Relaxed structures from a DFT study of Cr on Ta's site in TaC (Fm-3m)

They can include metastable forms and reference structures, such as a clean host or a free molecule. Learned potentials proposed many of the starting structures, and made any amorphous part.

A periodic cell (C64CrTa63, net moment 2 μB), relaxed in PBEsol:
128
Lattice="0 8.8778 8.8778 8.8778 0 8.8778 8.8778 8.8778 0" pbc="T T T"
Ta 2.198 0.001 2.2
C 2.217 2.22 2.219
Ta 4.439 2.22 2.218
C 4.437 4.44 2.218
Ta 6.657 4.438 2.218
C 6.656 6.66 2.219
Ta 8.876 6.679 2.2
C 8.875 8.879 2.177
Ta 4.437 0.001 4.439
C 4.437 2.22 4.438
Ta 6.657 2.22 4.436
C 2.216 4.44 4.438
Ta 4.437 4.44 4.438
C 6.657 4.441 4.438
Ta 8.876 4.44 4.438
C 4.437 6.66 4.439
Ta 6.657 6.661 4.44
C 8.876 6.663 4.43
Ta 11.094 6.661 4.44
C 6.659 8.879 4.43
C 11.092 8.879 4.429
Ta 6.657 11.098 4.44
C 8.876 11.095 4.43
Ta 11.094 11.098 4.44
Ta 8.876 8.879 4.461
Ta 6.675 0.001 6.677
C 6.656 2.221 6.658
Ta 8.876 2.202 6.677
C 4.437 4.44 6.658
Ta 6.658 4.443 6.659
C 8.876 4.432 6.661
Ta 11.093 4.442 6.659
C 2.217 6.66 6.658
Ta 4.439 6.661 6.66
C 6.656 6.66 6.658
Ta 8.875 6.655 6.653
C 11.095 6.66 6.658
Ta 13.313 6.661 6.659
C 4.428 8.879 6.661
Ta 6.651 8.879 6.653
C 8.876 8.88 6.66
Ta 11.101 8.88 6.652
C 13.323 8.879 6.661
Ta 4.438 11.098 6.659
C 6.656 11.099 6.658
Ta 8.876 11.105 6.653
C 11.095 11.099 6.658
Ta 13.312 11.098 6.659
Ta 6.658 13.316 6.659
C 8.876 13.327 6.661
Ta 11.093 13.316 6.659
Ta 6.675 2.202 8.877
C 8.876 2.179 8.877
Ta 11.076 2.202 8.877
Ta 4.437 4.44 8.877
C 6.66 4.432 8.877
C 11.092 4.432 8.877
Ta 13.315 4.44 8.877
Ta 8.876 4.463 8.877
Ta 2.198 6.678 8.877
C 4.428 6.663 8.877
Ta 6.651 6.655 8.877
C 8.876 6.662 8.878
Ta 11.101 6.654 8.877
C 13.323 6.663 8.877
Ta 15.553 6.679 8.877
C 2.175 8.879 8.877
Ta 4.459 8.879 8.877
C 6.659 8.879 8.878
Ta 8.875 8.879 8.876
C 11.092 8.88 8.878
Ta 13.292 8.88 8.877
C 15.576 8.879 8.877
Cr 17.753 8.878 8.878
C 4.428 11.095 8.877
Ta 6.651 11.104 8.877
C 8.876 11.096 8.878
Ta 11.101 11.105 8.877
C 13.323 11.095 8.877
C 6.66 13.327 8.877
Ta 8.876 13.296 8.877
C 11.092 13.327 8.877
C 8.875 15.58 8.877
Ta 8.875 2.202 11.077
Ta 6.657 4.442 11.096
C 8.876 4.432 11.094
Ta 11.095 4.442 11.096
Ta 4.439 6.661 11.095
C 6.656 6.66 11.097
Ta 8.876 6.655 11.103
C 11.095 6.66 11.097
Ta 13.312 6.661 11.095
C 4.428 8.879 11.093
Ta 6.652 8.88 11.102
C 8.876 8.879 11.094
Ta 11.1 8.879 11.103
C 13.323 8.879 11.093
Ta 15.553 8.88 11.077
C 6.656 11.099 11.097
Ta 8.875 11.104 11.103
C 11.095 11.099 11.097
Ta 13.313 11.098 11.096
C 15.534 11.098 11.097
C 8.876 13.327 11.094
Ta 11.095 13.317 11.095
C 13.315 13.318 11.096
C 11.095 15.538 11.096
Ta 8.876 4.44 13.316
Ta 6.657 6.661 13.314
C 8.876 6.663 13.325
Ta 11.094 6.661 13.314
C 6.66 8.879 13.325
Ta 8.876 8.879 13.295
C 11.092 8.879 13.325
Ta 13.314 8.879 13.316
C 8.876 11.095 13.325
Ta 11.094 11.098 13.314
C 13.315 11.098 13.316
C 11.094 13.318 13.316
Ta 13.315 13.318 13.316
C 15.535 13.318 13.316
C 13.315 15.538 13.316
C 11.095 11.098 15.536
C 13.314 13.318 15.536
C 15.534 15.538 15.536
Ta 8.876 6.679 15.554
C 8.876 8.879 15.578
Ta 11.076 8.88 15.554

A periodic cell (C64CrTa63, net moment 1.6 μB), relaxed in PBEsol:
128
Lattice="0 8.8778 8.8778 8.8778 0 8.8778 8.8778 8.8778 0" pbc="T T T"
Cr 0 0 0
Ta 2.204 2.204 0
Ta 4.439 4.439 0
Ta 6.674 6.674 0
Ta 2.204 0 2.204
Ta 0 2.204 2.204
C 2.217 2.217 2.217
C 4.439 4.439 2.219
C 6.66 6.66 2.217
Ta 8.878 6.674 2.204
Ta 6.674 8.878 2.204
C 8.878 8.878 2.179
Ta 4.439 0 4.439
C 4.439 2.219 4.439
Ta 0 4.439 4.439
C 2.219 4.439 4.439
Ta 4.439 4.439 4.439
C 6.659 4.439 4.439
Ta 8.878 4.439 4.439
C 4.439 6.659 4.439
Ta 6.661 6.661 4.438
C 8.878 6.661 4.432
Ta 11.095 6.661 4.438
Ta 4.439 8.878 4.439
C 6.661 8.878 4.432
C 11.094 8.878 4.432
Ta 6.661 11.095 4.438
C 8.878 11.094 4.432
Ta 11.095 11.095 4.438
Ta 8.878 8.878 4.459
Ta 6.674 0 6.674
C 6.66 2.217 6.66
Ta 8.878 2.204 6.674
C 4.439 4.439 6.659
Ta 6.661 4.438 6.661
C 8.878 4.432 6.661
Ta 11.095 4.438 6.661
Ta 0 6.674 6.674
C 2.217 6.66 6.66
Ta 4.438 6.661 6.661
C 6.657 6.657 6.657
Ta 8.878 6.654 6.654
C 11.098 6.657 6.657
Ta 13.318 6.661 6.661
Ta 2.204 8.878 6.674
C 4.432 8.878 6.661
Ta 6.654 8.878 6.654
C 8.878 8.878 6.659
Ta 11.102 8.878 6.654
C 13.324 8.878 6.661
Ta 4.438 11.095 6.661
C 6.657 11.098 6.657
Ta 8.878 11.102 6.654
C 11.098 11.098 6.657
Ta 13.318 11.095 6.661
Ta 6.661 13.318 6.661
C 8.878 13.324 6.661
Ta 11.095 13.318 6.661
Ta 6.674 2.204 8.878
C 8.878 2.179 8.878
Ta 4.439 4.439 8.878
C 6.661 4.432 8.878
C 11.094 4.432 8.878
Ta 8.878 4.459 8.878
Ta 2.204 6.674 8.878
C 4.432 6.661 8.878
Ta 6.654 6.654 8.878
C 8.878 6.659 8.878
Ta 11.102 6.654 8.878
C 13.324 6.661 8.878
C 2.179 8.878 8.878
Ta 4.459 8.878 8.878
C 6.659 8.878 8.878
Ta 8.878 8.878 8.878
C 11.097 8.878 8.878
Ta 13.297 8.878 8.878
C 15.577 8.878 8.878
C 4.432 11.094 8.878
Ta 6.654 11.102 8.878
C 8.878 11.097 8.878
Ta 11.102 11.102 8.878
C 13.324 11.094 8.878
C 6.661 13.324 8.878
Ta 8.878 13.297 8.878
C 11.094 13.324 8.878
C 8.878 15.577 8.878
Ta 6.661 4.438 11.095
C 8.878 4.432 11.094
Ta 11.095 4.438 11.095
Ta 4.438 6.661 11.095
C 6.657 6.657 11.098
Ta 8.878 6.654 11.102
C 11.098 6.657 11.098
Ta 13.318 6.661 11.095
C 4.432 8.878 11.094
Ta 6.654 8.878 11.102
C 8.878 8.878 11.097
Ta 11.102 8.878 11.102
C 13.324 8.878 11.094
Ta 4.438 11.095 11.095
C 6.657 11.098 11.098
Ta 8.878 11.102 11.102
C 11.098 11.098 11.098
Ta 13.318 11.095 11.095
C 15.538 11.095 11.095
Ta 6.661 13.318 11.095
C 8.878 13.324 11.094
Ta 11.095 13.318 11.095
C 13.317 13.317 11.097
C 11.095 15.538 11.095
Ta 6.661 6.661 13.318
C 8.878 6.661 13.324
Ta 11.095 6.661 13.318
C 6.661 8.878 13.324
Ta 8.878 8.878 13.297
C 11.094 8.878 13.324
Ta 6.661 11.095 13.318
C 8.878 11.094 13.324
Ta 11.095 11.095 13.318
C 13.317 11.097 13.317
C 11.097 13.317 13.317
Ta 13.317 13.317 13.317
C 15.537 13.317 13.317
C 13.317 15.537 13.317
C 11.095 11.095 15.538
C 13.317 13.317 15.537
C 15.538 15.538 15.538
C 8.878 8.878 15.577

A periodic cell (C64CrTa63, net moment 2.1 μB), relaxed in r2SCAN:
128
Lattice="0 8.9235 8.9235 8.9235 0 8.9235 8.9235 8.9235 0" pbc="T T T"
Cr 0 0 0
Ta 2.218 2.218 0
Ta 4.462 4.462 0
Ta 6.706 6.706 0
Ta 2.218 0 2.218
Ta 0 2.218 2.218
C 2.23 2.23 2.23
C 4.462 4.462 2.23
C 6.693 6.693 2.23
Ta 8.923 6.706 2.218
Ta 6.706 8.923 2.218
C 8.923 8.923 2.199
Ta 4.462 0 4.462
C 4.462 2.23 4.462
Ta 0 4.462 4.462
C 2.23 4.462 4.462
Ta 4.462 4.462 4.462
C 6.693 4.462 4.462
Ta 8.923 4.462 4.462
C 4.462 6.693 4.462
Ta 6.696 6.696 4.462
C 8.923 6.696 4.456
Ta 11.151 6.696 4.462
Ta 4.462 8.923 4.462
C 6.696 8.923 4.456
Ta 8.923 8.923 4.493
C 11.151 8.923 4.456
Ta 6.696 11.151 4.462
C 8.923 11.151 4.456
Ta 11.151 11.151 4.462
Ta 6.706 0 6.706
C 6.693 2.23 6.693
Ta 8.923 2.218 6.706
C 4.462 4.462 6.693
Ta 6.696 4.462 6.696
C 8.923 4.456 6.696
Ta 11.151 4.462 6.696
Ta 0 6.706 6.706
C 2.23 6.693 6.693
Ta 4.462 6.696 6.696
C 6.691 6.691 6.691
Ta 8.923 6.687 6.687
C 11.156 6.691 6.691
Ta 13.385 6.696 6.696
Ta 2.218 8.923 6.706
C 4.456 8.923 6.696
Ta 6.687 8.923 6.687
C 8.923 8.923 6.698
Ta 11.16 8.923 6.687
C 13.391 8.923 6.696
Ta 4.462 11.151 6.696
C 6.691 11.156 6.691
Ta 8.923 11.16 6.687
C 11.156 11.156 6.691
Ta 13.385 11.151 6.696
Ta 6.696 13.385 6.696
C 8.923 13.391 6.696
Ta 11.151 13.385 6.696
Ta 6.706 2.218 8.923
C 8.923 2.199 8.923
Ta 4.462 4.462 8.923
C 6.696 4.456 8.923
Ta 8.923 4.493 8.923
C 11.151 4.456 8.923
Ta 2.218 6.706 8.923
C 4.456 6.696 8.923
Ta 6.687 6.687 8.923
C 8.923 6.698 8.923
Ta 11.16 6.687 8.923
C 13.391 6.696 8.923
C 2.199 8.923 8.923
Ta 4.493 8.923 8.923
C 6.698 8.923 8.923
Ta 8.923 8.923 8.923
C 11.149 8.923 8.923
Ta 13.354 8.923 8.923
C 15.648 8.923 8.923
C 8.923 11.149 8.923
C 4.456 11.151 8.923
Ta 6.687 11.16 8.923
Ta 11.16 11.16 8.923
C 13.391 11.151 8.923
C 6.696 13.391 8.923
Ta 8.923 13.354 8.923
C 11.151 13.391 8.923
C 8.923 15.648 8.923
C 8.923 8.923 11.149
Ta 6.696 4.462 11.151
C 8.923 4.456 11.151
Ta 11.151 4.462 11.151
Ta 4.462 6.696 11.151
C 6.691 6.691 11.156
Ta 8.923 6.687 11.16
C 11.156 6.691 11.156
Ta 13.385 6.696 11.151
C 4.456 8.923 11.151
Ta 6.687 8.923 11.16
Ta 11.16 8.923 11.16
C 13.391 8.923 11.151
Ta 4.462 11.151 11.151
C 6.691 11.156 11.156
Ta 8.923 11.16 11.16
C 11.156 11.156 11.156
Ta 13.385 11.151 11.151
C 15.617 11.154 11.154
Ta 6.696 13.385 11.151
C 8.923 13.391 11.151
Ta 11.151 13.385 11.151
C 13.385 13.385 11.154
C 11.154 15.617 11.154
Ta 6.696 6.696 13.385
C 8.923 6.696 13.391
Ta 11.151 6.696 13.385
C 6.696 8.923 13.391
Ta 8.923 8.923 13.354
C 11.151 8.923 13.391
Ta 6.696 11.151 13.385
C 8.923 11.151 13.391
Ta 11.151 11.151 13.385
C 13.385 11.154 13.385
C 11.154 13.385 13.385
Ta 13.385 13.385 13.385
C 15.616 13.385 13.385
C 13.385 15.616 13.385
C 8.923 8.923 15.648
C 11.154 11.154 15.617
C 13.385 13.385 15.616
C 15.617 15.617 15.617

A periodic cell (C64CrTa63, net moment 1.9 μB), relaxed in RPBE:
128
Lattice="0 8.9907 8.9907 8.9907 0 8.9907 8.9907 8.9907 0" pbc="T T T"
Cr 0 0 0
Ta 2.232 2.232 0
Ta 4.495 4.495 0
Ta 6.758 6.758 0
Ta 2.232 0 2.232
Ta 0 2.232 2.232
C 2.246 2.246 2.246
C 4.495 4.495 2.247
C 6.744 6.744 2.246
Ta 8.991 6.758 2.232
Ta 6.758 8.991 2.232
C 8.991 8.991 2.213
Ta 4.495 0 4.495
C 4.495 2.247 4.495
Ta 0 4.495 4.495
C 2.247 4.495 4.495
Ta 4.495 4.495 4.495
C 6.744 4.495 4.495
Ta 8.991 4.495 4.495
C 4.495 6.744 4.495
Ta 6.746 6.746 4.495
C 8.991 6.746 4.489
Ta 11.236 6.746 4.495
Ta 4.495 8.991 4.495
C 6.746 8.991 4.489
Ta 8.991 8.991 4.523
C 11.235 8.991 4.489
Ta 6.746 11.236 4.495
C 8.991 11.235 4.489
Ta 11.236 11.236 4.495
C 6.744 2.246 6.744
C 4.495 4.495 6.744
Ta 6.746 4.495 6.746
C 8.991 4.489 6.746
Ta 11.236 4.495 6.746
C 2.246 6.744 6.744
Ta 4.495 6.746 6.746
C 6.742 6.742 6.742
Ta 8.991 6.738 6.738
C 11.239 6.742 6.742
Ta 13.486 6.746 6.746
C 4.489 8.991 6.746
Ta 6.738 8.991 6.738
C 8.991 8.991 6.746
Ta 11.243 8.991 6.738
C 13.493 8.991 6.746
Ta 4.495 11.236 6.746
C 6.742 11.239 6.742
Ta 8.991 11.243 6.738
C 11.239 11.239 6.742
Ta 13.486 11.236 6.746
Ta 6.746 13.486 6.746
C 8.991 13.493 6.746
Ta 11.236 13.486 6.746
Ta 6.758 0 6.758
Ta 8.991 2.232 6.758
Ta 0 6.758 6.758
Ta 2.232 8.991 6.758
Ta 6.758 2.232 8.991
C 8.991 2.213 8.991
Ta 4.495 4.495 8.991
C 6.746 4.489 8.991
Ta 8.991 4.523 8.991
C 11.235 4.489 8.991
C 4.489 6.746 8.991
Ta 6.738 6.738 8.991
C 8.991 6.746 8.991
Ta 11.243 6.738 8.991
C 13.493 6.746 8.991
Ta 2.232 6.758 8.991
C 2.213 8.991 8.991
Ta 4.523 8.991 8.991
C 6.746 8.991 8.991
Ta 8.991 8.991 8.991
C 11.236 8.991 8.991
Ta 13.458 8.991 8.991
C 15.768 8.991 8.991
C 4.489 11.235 8.991
Ta 6.738 11.243 8.991
C 8.991 11.236 8.991
Ta 11.243 11.243 8.991
C 13.493 11.235 8.991
C 6.746 13.493 8.991
Ta 8.991 13.458 8.991
C 11.235 13.493 8.991
C 8.991 15.768 8.991
Ta 6.746 4.495 11.236
C 8.991 4.489 11.235
Ta 11.236 4.495 11.236
Ta 4.495 6.746 11.236
C 6.742 6.742 11.239
Ta 8.991 6.738 11.243
C 11.239 6.742 11.239
Ta 13.486 6.746 11.236
C 4.489 8.991 11.235
Ta 6.738 8.991 11.243
C 8.991 8.991 11.236
Ta 11.243 8.991 11.243
C 13.493 8.991 11.235
Ta 4.495 11.236 11.236
C 6.742 11.239 11.239
Ta 8.991 11.243 11.243
C 11.239 11.239 11.239
Ta 13.486 11.236 11.236
C 15.735 11.237 11.237
Ta 6.746 13.486 11.236
C 8.991 13.493 11.235
Ta 11.236 13.486 11.236
C 13.486 13.486 11.238
C 11.237 15.735 11.237
Ta 6.746 6.746 13.486
C 8.991 6.746 13.493
Ta 11.236 6.746 13.486
C 6.746 8.991 13.493
Ta 8.991 8.991 13.458
C 11.235 8.991 13.493
Ta 6.746 11.236 13.486
C 8.991 11.235 13.493
Ta 11.236 11.236 13.486
C 13.486 11.238 13.486
C 11.238 13.486 13.486
Ta 13.486 13.486 13.486
C 15.734 13.486 13.486
C 13.486 15.734 13.486
C 11.237 11.237 15.735
C 13.486 13.486 15.734
C 15.735 15.735 15.735
C 8.991 8.991 15.768
